Relaxed point defects in Ba2GaBiO6 (Fm-3m)

Each is one defect in a periodic cell, named by the atoms that it adds and removes. Nearby atoms may have rearranged, and its site needn't be the most stable one. Unless it was free, the lattice is the bulk crystal's, which may come from another functional.

One O vacancy (Ba12Bi6Ga6O35), relaxed in r2SCAN+rVV10:
59
Lattice="8.195 4.0975 -4.0975 4.0975 -8.195 -4.0975 -8.195 4.0975 -4.0975" pbc="T T T"
O 4.285 -0.001 -10.36
Ba 2.05 2.053 -10.229
O 4.08 -2.104 -8.201
O 8.199 -2.016 -8.184
O 0.003 -1.891 -8.196
O -1.989 0.035 -8.211
Ga 0.001 0.021 -8.187
O 2.047 0.014 -8.249
Bi 4.123 -0.001 -8.208
Ga 8.207 -0.008 -8.181
O 0.008 1.992 -8.2
O 4.135 2.11 -8.194
O 2.097 4.046 -8.195
Bi 0.025 4.11 -8.194
Ga 4.11 4.083 -8.187
O 0.187 6.262 -8.194
O 6.195 0 -8.143
O -4.094 4.099 -6.304
O 4.079 -4.118 -6.207
Ba 2.046 -2.05 -6.151
O 0.012 0.025 -6.175
O 8.233 -0.001 -6.208
Ba 2.051 2.035 -6.153
Ba 6.147 2.034 -6.151
O 4.101 4.086 -6.179
O 8.211 -4.086 -6.114
Ba -1.992 -1.984 -6.08
Ba 6.148 -2.042 -6.132
O -4.053 -0.036 -6.104
O 4.106 0.006 -6.089
Ba -2.052 2.054 -6.145
O -0.018 4.104 -6.091
Ba -2.078 6.125 -6.125
Ba 2.072 6.089 -6.089
O -0.018 -4.098 -5.99
O 4.299 -6.276 -4.098
O 2.045 -4.163 -4.083
Bi 4.134 -4.129 -4.108
O 0.045 -2.091 -4.062
O 4.109 -2.019 -4.122
Bi 0.037 0.011 -4.066
O 2.109 0.016 -4.133
Ga 4.099 -0.008 -4.118
O 6.144 0.054 -4.111
O -4.115 1.892 -4.097
O 4.113 2.016 -4.109
O -0.019 2.109 -4.077
Bi -4.134 4.1 -4.1
O -2.045 4.096 -4.096
Ga -0.023 4.095 -4.095
O 1.968 4.098 -4.098
Bi 4.075 4.096 -4.096
O 6.177 4.103 -4.103
Ga 8.029 4.097 -4.097
O -2.053 -0.015 -4.032
Ba 2.105 -2.115 -2.113
Ba -2.081 2.071 -2.071
Ba 2.085 2.105 -2.105
O 0.201 0 -1.919
